Relaxed point defects in MgCaW2N4 (P-3m1)

Each is one defect in a periodic cell, named by the atoms that it adds and removes. Nearby atoms may have rearranged, and its site needn't be the most stable one. Unless it was free, the lattice is the bulk crystal's, which may come from another functional.

N in place of one W atom (Ca12Mg12N49W23, charge -5), loosely relaxed in r2SCAN+rVV10:
96
Lattice="8.8625 5.1168 0 0 10.2336 0 0 0 10.9768" pbc="T T T"
Mg 0.011 5.064 0.02
Mg 2.955 5.067 0.021
Mg 5.928 5.122 0.005
Mg 1.477 7.636 0.005
Mg 4.386 7.685 0.009
Mg 5.886 10.245 0.014
Mg 4.469 12.799 0.001
Mg 7.424 12.789 0.012
Mg 0.06 0.033 0.183
Mg 1.464 2.459 0.171
Mg 2.892 10.269 0.186
N 8.64 6.905 1.242
N 1.496 4.188 1.337
N 4.468 4.274 1.306
N 0.013 6.755 1.299
N 2.943 6.766 1.298
N 5.83 6.839 1.274
N 1.474 9.221 1.277
N 4.431 9.375 1.304
N 7.363 9.396 1.302
N 5.967 11.944 1.295
N 3.109 12.021 1.306
N 7.388 14.473 1.298
W 3.044 3.355 2.636
W 1.485 5.918 2.614
W 4.417 5.973 2.603
W 7.289 5.958 2.576
W 0.026 8.504 2.62
W 2.925 8.516 2.622
W 5.876 8.534 2.605
W 8.804 8.463 2.613
W 4.478 11.1 2.621
W 7.405 11.074 2.606
W 5.951 13.643 2.611
N 1.055 1.592 3.429
N 1.492 4.246 3.877
N 4.481 4.286 3.871
N 0.015 6.768 3.876
N 2.948 6.783 3.874
N 5.865 6.828 3.872
N 8.645 6.854 3.919
N 1.472 9.226 3.902
N 4.426 9.381 3.866
N 7.361 9.381 3.869
N 5.984 11.946 3.875
N 3.276 12.069 3.927
N 7.401 14.495 3.866
Ca 2.895 10.295 5.258
Ca 1.491 2.514 5.39
Ca 0.001 5.065 5.443
Ca 2.97 5.074 5.448
Ca 5.95 5.135 5.435
Ca 4.393 7.697 5.441
Ca 0.063 10.234 5.355
Ca 5.879 10.251 5.436
Ca 7.44 12.803 5.441
Ca 1.49 7.617 5.466
Ca 7.323 7.698 5.498
Ca 4.516 12.829 5.518
N 0.007 3.392 7.087
N 2.957 3.394 7.089
N 1.484 5.933 7.086
N 4.438 5.964 7.067
N 7.408 5.964 7.079
N 0.018 8.535 7.083
N 2.946 8.545 7.075
N 5.883 8.54 7.088
N 1.485 11.076 7.096
N 4.418 11.081 7.079
N 7.392 11.08 7.069
N 5.955 13.661 7.096
W 1.484 4.244 8.349
W 4.444 4.259 8.34
W 0.008 6.81 8.338
W 2.959 6.812 8.335
W 5.908 6.817 8.335
W 4.421 9.385 8.342
W 7.389 9.377 8.338
W 5.921 11.934 8.34
W 7.407 14.5 8.349
W 0.009 1.697 8.357
W 1.485 9.379 8.355
W 2.957 11.931 8.356
N 0.002 3.408 9.639
N 2.96 3.405 9.642
N 1.482 5.95 9.643
N 4.429 5.963 9.634
N 7.381 5.962 9.634
N 0.004 8.52 9.638
N 2.956 8.522 9.634
N 5.893 8.533 9.634
N 4.435 11.081 9.639
N 7.392 11.077 9.637
N 5.923 13.643 9.642
N 1.481 11.081 9.664
Mg 7.321 7.695 10.954

N in place of one W atom (Ca12Mg12N49W23, charge -7), loosely relaxed in r2SCAN+rVV10:
96
Lattice="8.8625 5.1168 0 0 10.2336 0 0 0 10.9768" pbc="T T T"
Mg 0.011 5.064 0.033
Mg 2.967 5.075 0.013
Mg 5.958 5.133 0.032
Mg 1.488 7.63 0.003
Mg 4.413 7.678 0.032
Mg 5.896 10.246 0.033
Mg 4.474 12.803 0.002
Mg 7.428 12.8 0.013
Mg 1.503 2.48 0.142
Mg 0.079 10.248 0.141
Mg 2.896 10.266 0.191
N 8.732 6.896 1.11
N 1.491 4.245 1.275
N 4.482 4.275 1.285
N 0.015 6.771 1.284
N 2.969 6.766 1.283
N 5.91 6.822 1.316
N 1.494 9.212 1.273
N 4.444 9.373 1.313
N 7.386 9.377 1.316
N 3.108 12.006 1.273
N 5.964 11.954 1.282
N 7.406 14.494 1.275
W 0.05 3.268 2.606
W 3.002 3.387 2.609
W 1.49 5.925 2.602
W 4.438 5.946 2.6
W 7.534 5.995 2.606
W 0.043 8.495 2.608
W 2.943 8.49 2.623
W 5.906 8.528 2.621
W 4.459 11.114 2.623
W 7.409 11.09 2.6
W 5.951 13.654 2.603
N 0.549 1.385 3.376
N 1.481 4.219 3.876
N 4.485 4.269 3.871
N 0.02 6.773 3.87
N 2.962 6.765 3.877
N 5.872 6.818 3.865
N 1.496 9.192 3.904
N 4.435 9.378 3.867
N 7.368 9.413 3.865
N 3.126 12.016 3.905
N 5.962 11.959 3.879
N 7.426 14.517 3.876
N 8.516 7.028 4.322
Ca 2.908 10.259 5.273
Ca 1.512 2.499 5.361
Ca 0.004 5.042 5.411
Ca 2.975 5.064 5.426
Ca 5.973 5.149 5.414
Ca 4.398 7.687 5.426
Ca 0.068 10.235 5.359
Ca 5.88 10.255 5.426
Ca 7.442 12.799 5.426
Ca 1.49 7.604 5.459
Ca 4.501 12.814 5.461
Ca 7.226 7.766 5.634
N 0.01 3.4 7.097
N 2.962 3.397 7.076
N 1.484 5.932 7.075
N 4.44 5.965 7.063
N 7.4 5.966 7.096
N 0.016 8.528 7.077
N 2.948 8.539 7.077
N 5.831 8.573 7.136
N 1.486 11.079 7.09
N 4.418 11.085 7.077
N 7.393 11.079 7.064
N 5.944 13.658 7.075
W 1.482 4.249 8.342
W 4.447 4.263 8.331
W 0.008 6.809 8.332
W 2.957 6.813 8.333
W 5.901 6.817 8.349
W 1.485 9.381 8.347
W 7.387 9.389 8.349
W 2.957 11.932 8.347
W 5.918 11.941 8.333
W 7.4 14.5 8.343
W 0.008 1.701 8.357
W 4.407 9.394 8.363
N 0.004 3.421 9.632
N 2.962 3.41 9.632
N 1.482 5.954 9.636
N 4.431 5.964 9.639
N 7.379 5.959 9.632
N 0.005 8.521 9.633
N 2.953 8.521 9.643
N 1.489 11.079 9.646
N 4.435 11.089 9.643
N 7.39 11.088 9.64
N 5.923 13.647 9.637
N 5.889 8.538 9.659
Mg 7.341 7.7 10.954

N in place of one W atom (Ca12Mg12N49W23, charge -2, atomic moments summing to 0.9 μB), loosely relaxed in r2SCAN+rVV10:
96
Lattice="8.8625 5.1168 0 0 10.2336 0 0 0 10.9768" pbc="T T T"
Mg 2.967 5.074 -0.001
Mg 4.398 7.685 0.003
Mg 5.883 10.257 0.003
Mg 0.06 0.041 0.118
Mg 1.471 2.485 0.118
Mg 2.903 10.263 0.138
N 8.622 6.961 1.18
N 1.504 4.197 1.326
N 4.491 4.277 1.316
N 0.017 6.763 1.315
N 2.963 6.758 1.314
N 5.866 6.83 1.314
N 1.485 9.201 1.297
N 4.4 9.399 1.328
N 7.358 9.413 1.314
N 3.113 12.02 1.298
N 5.968 11.963 1.314
N 7.457 14.507 1.327
W 3.034 3.367 2.613
W 1.491 5.9 2.612
W 4.441 5.958 2.61
W 7.388 6.051 2.591
W 0.077 8.479 2.613
W 2.907 8.467 2.619
W 8.793 8.484 2.59
W 5.868 8.551 2.609
W 7.4 11.082 2.61
W 4.459 11.156 2.618
W 5.974 13.666 2.612
N 0.762 1.258 3.324
N 1.493 4.193 3.857
N 4.488 4.274 3.866
N 0.018 6.767 3.868
N 2.96 6.759 3.866
N 5.881 6.843 3.861
N 1.504 9.144 3.908
N 4.402 9.397 3.857
N 7.353 9.393 3.862
N 3.171 12.034 3.907
N 5.965 11.965 3.866
N 7.454 14.517 3.857
N 8.61 6.968 4.013
Ca 2.91 10.259 5.327
Ca 1.513 2.499 5.416
Ca 0.068 10.231 5.415
Ca 0.008 5.069 5.453
Ca 2.97 5.071 5.464
Ca 5.953 5.132 5.454
Ca 1.491 7.598 5.519
Ca 4.4 7.686 5.459
Ca 5.883 10.255 5.459
Ca 4.504 12.817 5.52
Ca 7.432 12.8 5.464
Ca 7.299 7.724 5.57
N 0.014 3.393 7.082
N 2.959 3.392 7.083
N 1.486 5.926 7.09
N 4.44 5.963 7.069
N 7.407 5.965 7.081
N 0.018 8.533 7.083
N 2.951 8.54 7.081
N 5.869 8.55 7.1
N 1.489 11.079 7.097
N 4.419 11.082 7.081
N 7.395 11.081 7.069
N 5.949 13.658 7.09
W 1.485 4.243 8.345
W 4.445 4.261 8.339
W 0.009 6.812 8.339
W 2.962 6.812 8.338
W 5.906 6.818 8.338
W 4.417 9.389 8.347
W 7.388 9.384 8.337
W 5.921 11.937 8.338
W 7.407 14.5 8.345
W 0.009 1.7 8.354
W 1.485 9.378 8.354
W 2.961 11.933 8.354
N 0.003 3.414 9.628
N 2.962 3.406 9.637
N 1.484 5.949 9.64
N 4.435 5.964 9.637
N 7.383 5.964 9.628
N 0.008 8.523 9.637
N 2.955 8.522 9.638
N 5.884 8.541 9.636
N 4.436 11.086 9.638
N 7.391 11.084 9.637
N 5.929 13.648 9.64
N 1.483 11.082 9.661
Mg 7.309 7.718 10.907
Mg 0.012 5.077 10.975
Mg 5.949 5.125 10.975
Mg 1.484 7.631 10.956
Mg 4.472 12.807 10.956
Mg 7.429 12.801 10.976

N in place of one W atom (Ca12Mg12N49W23, charge -4, atomic moments summing to 0.8 μB), loosely relaxed in r2SCAN+rVV10:
96
Lattice="8.8625 5.1168 0 0 10.2336 0 0 0 10.9768" pbc="T T T"
Mg 0.008 5.071 0.01
Mg 2.956 5.07 0.014
Mg 5.931 5.122 0.002
Mg 1.477 7.636 -0.001
Mg 4.388 7.684 0.008
Mg 5.882 10.247 0.011
Mg 7.422 12.792 0.008
Mg 0.057 0.035 0.162
Mg 1.464 2.468 0.153
Mg 2.894 10.267 0.174
N 8.635 6.922 1.224
N 3.108 1.794 1.305
N 1.495 4.193 1.333
N 4.467 4.273 1.315
N 0.01 6.757 1.304
N 2.946 6.762 1.305
N 5.838 6.833 1.291
N 1.474 9.218 1.29
N 4.415 9.38 1.317
N 7.358 9.4 1.303
N 5.962 11.949 1.3
N 7.4 14.485 1.304
W 3.03 3.356 2.629
W 1.483 5.915 2.615
W 4.42 5.967 2.61
W 7.318 5.98 2.576
W 0.038 8.499 2.617
W 2.912 8.501 2.624
W 5.872 8.537 2.607
W 8.797 8.478 2.598
W 4.47 11.117 2.629
W 7.399 11.076 2.607
W 5.952 13.649 2.611
N 1.047 1.536 3.363
N 1.485 4.232 3.874
N 4.477 4.278 3.871
N 0.013 6.769 3.873
N 2.948 6.774 3.876
N 5.873 6.832 3.87
N 8.675 6.888 3.925
N 1.475 9.211 3.9
N 4.42 9.381 3.867
N 7.358 9.383 3.867
N 3.251 12.046 3.931
N 5.978 11.952 3.875
N 7.41 14.507 3.864
Ca 2.904 10.273 5.29
Ca 1.512 2.512 5.397
Ca 0 5.068 5.448
Ca 5.947 5.133 5.443
Ca 4.396 7.689 5.447
Ca 0.065 10.232 5.373
Ca 5.881 10.25 5.444
Ca 7.438 12.803 5.445
Ca 2.967 5.073 5.453
Ca 1.488 7.613 5.481
Ca 7.331 7.696 5.504
Ca 4.517 12.824 5.522
N 0.011 3.391 7.083
N 2.959 3.393 7.089
N 1.483 5.932 7.087
N 4.437 5.962 7.07
N 7.408 5.964 7.078
N 0.018 8.535 7.084
N 2.947 8.542 7.077
N 5.885 8.539 7.086
N 1.486 11.078 7.096
N 4.419 11.08 7.081
N 7.392 11.08 7.07
N 5.953 13.659 7.096
W 1.484 4.244 8.348
W 4.444 4.26 8.341
W 0.007 6.811 8.338
W 2.96 6.812 8.337
W 5.908 6.817 8.335
W 4.421 9.384 8.342
W 7.389 9.377 8.336
W 5.921 11.934 8.34
W 7.406 14.499 8.348
W 0.009 1.698 8.355
W 1.485 9.379 8.356
W 2.959 11.93 8.357
N 0.002 3.41 9.635
N 2.96 3.405 9.642
N 1.481 5.95 9.641
N 4.431 5.963 9.636
N 7.381 5.963 9.632
N 0.004 8.521 9.639
N 2.955 8.522 9.636
N 5.89 8.534 9.634
N 4.435 11.08 9.64
N 7.391 11.078 9.636
N 5.924 13.644 9.643
N 1.481 11.081 9.664
Mg 7.318 7.7 10.938
Mg 4.467 12.8 10.973

N in place of one W atom (Ca12Mg12N49W23, charge -6, atomic moments summing to 0.9 μB), loosely relaxed in r2SCAN+rVV10:
96
Lattice="8.8625 5.1168 0 0 10.2336 0 0 0 10.9768" pbc="T T T"
Mg 0.014 5.062 0.026
Mg 2.967 5.072 0.014
Mg 5.961 5.129 0.028
Mg 1.487 7.635 0.003
Mg 4.405 7.678 0.024
Mg 5.891 10.252 0.023
Mg 4.47 12.801 0.002
Mg 7.429 12.802 0.014
Mg 1.485 2.481 0.134
Mg 0.071 10.262 0.139
Mg 2.894 10.267 0.184
N 8.676 6.93 1.093
N 1.497 4.216 1.304
N 4.485 4.273 1.3
N 0.018 6.763 1.296
N 2.962 6.764 1.293
N 5.898 6.821 1.314
N 1.484 9.216 1.284
N 4.438 9.374 1.312
N 7.374 9.387 1.313
N 3.098 12.014 1.29
N 5.964 11.958 1.29
N 7.422 14.502 1.298
W 3.022 3.37 2.622
W 1.489 5.914 2.61
W 4.433 5.949 2.606
W 7.497 6.044 2.614
W 8.839 8.405 2.618
W 0.056 8.49 2.62
W 2.944 8.496 2.626
W 5.891 8.531 2.615
W 4.459 11.107 2.627
W 7.403 11.091 2.605
W 5.957 13.658 2.611
N 0.612 1.369 3.288
N 1.479 4.208 3.873
N 4.486 4.266 3.873
N 7.427 4.296 3.878
N 0.021 6.771 3.874
N 2.96 6.763 3.878
N 5.88 6.82 3.87
N 1.497 9.19 3.914
N 4.436 9.375 3.871
N 7.366 9.403 3.864
N 3.138 12.018 3.914
N 5.966 11.96 3.881
N 8.562 7.015 4.204
Ca 2.922 10.25 5.297
Ca 1.525 2.497 5.378
Ca 0.007 5.056 5.429
Ca 2.973 5.064 5.438
Ca 5.961 5.138 5.428
Ca 4.398 7.684 5.434
Ca 0.074 10.232 5.367
Ca 5.885 10.256 5.434
Ca 7.442 12.805 5.436
Ca 1.492 7.602 5.472
Ca 4.507 12.812 5.477
Ca 7.256 7.747 5.607
N 0.013 3.397 7.084
N 2.965 3.396 7.078
N 1.486 5.931 7.08
N 4.438 5.962 7.066
N 7.404 5.965 7.083
N 0.018 8.529 7.078
N 2.949 8.536 7.08
N 5.846 8.563 7.118
N 1.489 11.078 7.088
N 4.421 11.085 7.08
N 7.396 11.083 7.066
N 5.946 13.656 7.082
W 1.483 4.247 8.341
W 4.448 4.263 8.335
W 0.009 6.809 8.335
W 2.959 6.813 8.336
W 5.903 6.815 8.341
W 1.485 9.381 8.348
W 7.389 9.389 8.341
W 2.957 11.931 8.348
W 5.919 11.938 8.337
W 7.403 14.5 8.341
W 0.01 1.699 8.351
W 4.411 9.392 8.356
N 0.004 3.422 9.624
N 2.961 3.408 9.635
N 1.483 5.951 9.64
N 4.433 5.963 9.64
N 7.378 5.959 9.623
N 0.005 8.522 9.634
N 2.953 8.523 9.642
N 5.885 8.541 9.648
N 1.485 11.08 9.648
N 4.433 11.088 9.644
N 7.392 11.086 9.64
N 5.925 13.647 9.64
Mg 7.316 7.712 10.921

Ca in place of one N atom (Ca13Mg12N47W24, charge +1, atomic moments summing to 1.8 μB), loosely relaxed in r2SCAN+rVV10:
96
Lattice="8.8625 5.1168 0 0 10.2336 0 0 0 10.9768" pbc="T T T"
Mg 5.928 5.127 0.028
Mg 3.023 5.196 0.012
Mg 1.503 7.583 0.014
Mg 4.33 7.698 0.015
Mg 2.931 10.244 0.027
Mg 8.861 10.207 0.025
Mg 5.841 10.302 0.014
Mg 7.356 12.693 0.013
Mg 4.535 12.811 0.014
Ca 0.025 1.723 0.452
N 2.952 1.716 1.336
N 1.484 4.255 1.334
N 4.435 4.267 1.332
N 2.951 6.823 1.334
N 5.897 6.833 1.338
N 1.463 9.376 1.336
N 4.421 9.385 1.334
N 7.372 9.371 1.336
N 5.907 11.936 1.334
N 8.86 11.929 1.333
N 7.389 14.485 1.337
W 2.959 3.418 2.648
W 1.477 5.967 2.635
W 4.424 5.974 2.636
W 2.945 8.525 2.637
W 5.892 8.533 2.648
W 4.427 11.091 2.636
W 7.377 11.084 2.635
W 5.907 13.641 2.636
W 8.856 13.631 2.647
W 7.356 5.957 2.694
W 8.855 8.557 2.701
W 1.498 11.069 2.701
N 2.98 1.733 3.911
N 1.512 4.276 3.912
N 4.44 4.271 3.885
N 2.95 6.821 3.886
N 5.876 6.847 3.911
N 8.859 6.822 3.933
N 1.464 9.341 3.911
N 4.415 9.389 3.886
N 7.345 9.393 3.912
N 5.906 11.939 3.885
N 8.86 11.923 3.885
N 7.39 14.459 3.911
Ca 1.48 2.561 5.495
Ca 4.448 2.574 5.49
Ca -0.001 5.096 5.483
Ca 2.976 5.123 5.49
Ca 5.926 5.127 5.481
Ca 1.471 7.654 5.49
Ca 4.415 7.691 5.49
Ca 7.38 7.677 5.496
Ca 2.936 10.244 5.483
Ca 5.887 10.238 5.49
Ca 7.392 12.771 5.49
Ca 8.861 15.346 5.494
N 1.475 0.855 7.126
N 0.002 3.407 7.125
N 2.971 3.42 7.097
N 1.484 5.951 7.096
N 4.449 5.985 7.096
N 7.391 5.972 7.128
N 0.002 8.513 7.099
N 2.936 8.534 7.096
N 5.896 8.536 7.098
N 4.419 11.101 7.096
N 7.383 11.066 7.096
N 5.932 13.651 7.096
W 4.473 4.286 8.337
W 0.003 6.782 8.34
W 4.398 9.402 8.339
W 0.004 1.707 8.373
W 2.966 1.717 8.356
W 1.494 4.266 8.355
W 2.957 6.823 8.35
W 5.905 6.835 8.358
W 1.474 9.37 8.358
W 7.375 9.381 8.357
W 5.912 11.939 8.35
W 7.396 14.486 8.358
N 3.074 3.481 9.599
N 1.487 5.948 9.649
N 4.448 5.991 9.65
N 0.001 8.399 9.605
N 5.794 8.596 9.606
N 4.417 11.107 9.65
N 7.377 11.064 9.65
N 5.934 13.649 9.65
N 1.447 0.875 9.71
N 0.002 3.377 9.708
N 7.422 5.993 9.718
N 2.93 8.533 9.651
Mg 1.936 2.82 10.931
Mg 6.938 7.914 10.936
Mg 8.848 14.848 10.935

Ca in place of one N atom (Ca13Mg12N47W24, charge +3), loosely relaxed in r2SCAN+rVV10:
96
Lattice="8.8625 5.1168 0 0 10.2336 0 0 0 10.9768" pbc="T T T"
Mg 5.922 5.129 0.015
Mg 3.039 5.217 -0.001
Mg 4.338 7.705 0.004
Mg 2.937 10.244 0.01
Mg 8.859 10.217 0.015
Mg 5.835 10.302 0.004
Ca 0.087 1.649 0.282
N 2.898 1.714 1.347
N 4.415 4.264 1.336
N 2.947 6.832 1.34
N 1.442 9.422 1.348
N 4.423 9.386 1.337
N 5.896 11.942 1.34
N 8.855 11.953 1.336
N 1.452 4.255 1.353
N 7.384 4.291 1.353
N 5.916 6.838 1.351
N 7.374 9.37 1.353
W 5.896 3.418 2.632
W 1.466 5.975 2.632
W 4.417 5.973 2.633
W 2.944 8.538 2.632
W 5.896 8.535 2.647
W 4.416 11.092 2.631
W 7.374 11.099 2.633
W 2.928 3.415 2.651
W 7.361 5.989 2.705
W 8.832 8.542 2.705
W 1.482 11.081 2.724
W 8.846 13.663 2.651
N 2.962 1.712 3.914
N 1.475 4.277 3.911
N 4.425 4.266 3.876
N 7.373 4.259 3.91
N 2.946 6.826 3.877
N 5.886 6.827 3.909
N 1.477 9.37 3.914
N 4.42 9.388 3.88
N 7.37 9.399 3.909
N 5.899 11.946 3.877
N 8.858 11.943 3.876
N 8.851 6.829 3.951
Ca 1.482 2.564 5.519
Ca 4.445 2.568 5.498
Ca -0.001 5.112 5.506
Ca 2.97 5.123 5.496
Ca 5.913 5.12 5.505
Ca 1.477 7.658 5.498
Ca 4.418 7.686 5.498
Ca 7.38 7.679 5.525
Ca 2.95 10.236 5.51
Ca 5.892 10.24 5.498
Ca 7.388 12.775 5.495
Ca 8.86 15.344 5.519
N 0.006 3.411 7.127
N 2.978 3.421 7.097
N 1.491 5.948 7.1
N 4.451 5.984 7.102
N 7.389 5.965 7.125
N 0.004 8.503 7.096
N 2.946 8.525 7.101
N 5.899 8.533 7.105
N 1.486 11.081 7.116
N 4.429 11.095 7.1
N 7.383 11.062 7.101
N 5.934 13.644 7.099
W 0.011 1.699 8.349
W 4.48 4.283 8.337
W 0.007 6.771 8.337
W 4.406 9.396 8.345
W 1.502 4.261 8.355
W 2.963 6.819 8.352
W 5.91 6.832 8.361
W 1.479 9.358 8.35
W 7.378 9.375 8.362
W 2.975 11.948 8.351
W 5.915 11.934 8.352
W 7.4 14.477 8.354
N 3.087 3.48 9.593
N 1.492 5.94 9.65
N 4.457 5.991 9.65
N 0.006 8.377 9.592
N 5.805 8.588 9.613
N 5.942 13.646 9.65
N 1.462 0.86 9.676
N 0.017 3.358 9.714
N 7.439 5.98 9.712
N 2.93 8.531 9.651
N 4.416 11.106 9.651
N 7.38 11.053 9.65
Mg 1.951 2.887 10.941
Mg 8.819 14.769 10.943
Mg 1.512 7.57 10.974
Mg 6.957 7.928 10.956
Mg 7.34 12.668 10.976
Mg 4.536 12.816 10.974

Ca in place of one N atom (Ca13Mg12N47W24, charge -1), loosely relaxed in r2SCAN+rVV10:
96
Lattice="8.8625 5.1168 0 0 10.2336 0 0 0 10.9768" pbc="T T T"
Mg 0 5.082 0.035
Mg 5.938 5.134 0.035
Mg 3.012 5.174 0.015
Mg 1.499 7.596 0.016
Mg 4.35 7.697 0.015
Mg 2.925 10.251 0.036
Mg 5.849 10.293 0.015
Mg 7.364 12.713 0.015
Mg 4.51 12.812 0.015
Ca 8.841 6.826 0.685
N 2.955 1.722 1.317
N 1.492 4.253 1.316
N 4.448 4.273 1.318
N 0.001 6.805 1.318
N 2.956 6.822 1.312
N 5.914 6.839 1.32
N 1.463 9.373 1.317
N 4.418 9.389 1.319
N 7.373 9.368 1.319
N 5.91 11.938 1.312
N 7.403 14.491 1.317
W 2.974 3.424 2.636
W 1.49 5.963 2.623
W 4.431 5.983 2.623
W 2.942 8.521 2.625
W 5.89 8.539 2.639
W 4.431 11.101 2.625
W 7.374 11.08 2.623
W 5.921 13.638 2.623
W 8.861 13.622 2.636
W 0.003 3.468 2.727
W 7.336 5.939 2.731
W 1.523 11.06 2.718
N 0.001 1.705 3.95
N 3.01 1.768 3.906
N 1.559 4.286 3.911
N 4.454 4.278 3.874
N -0.001 6.797 3.874
N 2.954 6.821 3.875
N 5.852 6.883 3.912
N 1.452 9.302 3.906
N 4.409 9.394 3.873
N 7.306 9.4 3.911
N 5.909 11.941 3.875
N 7.408 14.415 3.912
Ca 0.001 5.076 5.433
Ca 5.944 5.136 5.433
Ca 2.92 10.254 5.432
Ca 1.485 2.563 5.474
Ca 4.456 2.583 5.473
Ca 2.99 5.124 5.476
Ca 1.468 7.643 5.472
Ca 4.409 7.701 5.474
Ca 7.378 7.68 5.476
Ca 0 10.225 5.474
Ca 5.875 10.24 5.473
Ca 7.397 12.758 5.476
N 1.471 0.856 7.118
N 0.001 3.403 7.117
N 2.97 3.419 7.088
N 1.481 5.945 7.083
N 4.452 5.982 7.082
N 7.393 5.973 7.117
N 0.002 8.51 7.087
N 2.932 8.538 7.082
N 5.894 8.537 7.085
N 4.412 11.1 7.082
N 7.385 11.062 7.082
N 5.931 13.654 7.083
W 2.964 1.713 8.346
W 1.49 4.265 8.346
W 4.468 4.283 8.331
W 0.002 6.781 8.33
W 2.956 6.821 8.339
W 5.902 6.831 8.344
W 1.475 9.369 8.346
W 4.397 9.401 8.328
W 7.375 9.382 8.345
W 5.911 11.939 8.339
W 7.391 14.486 8.346
W 0.002 1.704 8.379
N 3.059 3.471 9.599
N 1.486 5.951 9.641
N 4.443 5.987 9.641
N 0.001 8.405 9.597
N 2.933 8.531 9.639
N 5.796 8.593 9.595
N 4.418 11.103 9.639
N 7.376 11.067 9.64
N 5.929 13.646 9.641
N 1.449 0.869 9.704
N 7.411 5.986 9.702
N 8.861 8.496 9.703
Mg 1.848 2.77 10.881
Mg 7.002 7.898 10.873
Mg 0.004 9.801 10.878

Ca in place of one N atom (Ca13Mg12N47W24, charge -3), loosely relaxed in r2SCAN+rVV10:
96
Lattice="8.8625 5.1168 0 0 10.2336 0 0 0 10.9768" pbc="T T T"
Mg 1.485 2.559 0.017
Mg 0.011 5.098 0.026
Mg 2.942 10.249 0.027
Mg 5.896 10.239 0.008
N 5.844 6.894 1.241
N 7.408 14.401 1.23
N 0.02 1.714 1.262
N 2.995 1.748 1.289
N 1.535 4.28 1.284
N 4.451 4.28 1.293
N 0.016 6.81 1.3
N 2.966 6.823 1.296
N 1.488 9.342 1.286
N 4.428 9.397 1.307
N 7.35 9.406 1.29
N 5.912 11.947 1.297
W 7.321 5.923 2.382
W 2.968 3.423 2.597
W 0.009 3.464 2.589
W 1.493 5.971 2.594
W 4.445 5.984 2.597
W 0.012 8.526 2.586
W 2.963 8.523 2.599
W 5.915 8.55 2.598
W 1.515 11.072 2.599
W 4.438 11.106 2.599
W 7.384 11.104 2.597
W 5.927 13.651 2.593
N 7.436 4.336 3.838
N 5.992 6.832 3.841
N 2.974 1.727 3.852
N 1.502 4.28 3.853
N 4.451 4.279 3.857
N 0.009 6.819 3.861
N 2.976 6.816 3.855
N 1.495 9.349 3.852
N 4.429 9.4 3.866
N 7.372 9.416 3.86
N 5.914 11.975 3.857
Ca 8.369 6.577 4.517
Ca 0.02 5.076 5.437
Ca 4.417 7.681 5.447
Ca 2.91 10.282 5.445
Ca 5.854 10.332 5.445
Ca 1.471 2.55 5.49
Ca 4.423 2.586 5.454
Ca 2.964 5.103 5.46
Ca 5.939 5.132 5.468
Ca 1.526 7.599 5.46
Ca 7.4 12.785 5.454
Ca 7.166 8.018 5.735
Ca 0.174 9.891 5.668
N 7.428 5.994 7.043
N 0.007 3.425 7.135
N 2.957 3.408 7.094
N 1.473 5.944 7.101
N 4.439 5.969 7.079
N 2.957 8.543 7.095
N 1.499 11.091 7.141
N 4.414 11.102 7.107
N 7.387 11.056 7.095
N 5.922 13.634 7.078
N 0.006 8.396 7.171
N 5.802 8.6 7.181
W 4.446 4.26 8.34
W 2.955 6.81 8.337
W 5.898 6.834 8.347
W 7.398 14.477 8.342
W 0.011 1.702 8.363
W 2.964 1.716 8.374
W 1.489 4.259 8.363
W 0.001 6.775 8.382
W 1.475 9.372 8.36
W 4.402 9.409 8.39
W 7.376 9.385 8.395
W 5.912 11.933 8.352
N 2.97 3.422 9.65
N 5.913 3.415 9.633
N 4.434 5.965 9.63
N 7.385 5.967 9.626
N 0.003 3.406 9.666
N 1.488 5.952 9.658
N 0.005 8.509 9.665
N 2.943 8.52 9.657
N 5.888 8.54 9.671
N 1.48 11.083 9.665
N 4.428 11.105 9.671
N 7.381 11.081 9.669
Mg 4.444 2.575 10.974
Mg 2.975 5.12 10.97
Mg 5.919 5.123 10.958
Mg 1.479 7.665 10.975
Mg 4.414 7.691 10.96
Mg 7.387 7.69 10.972
Mg 0.018 10.224 10.969
Mg 7.396 12.769 10.958
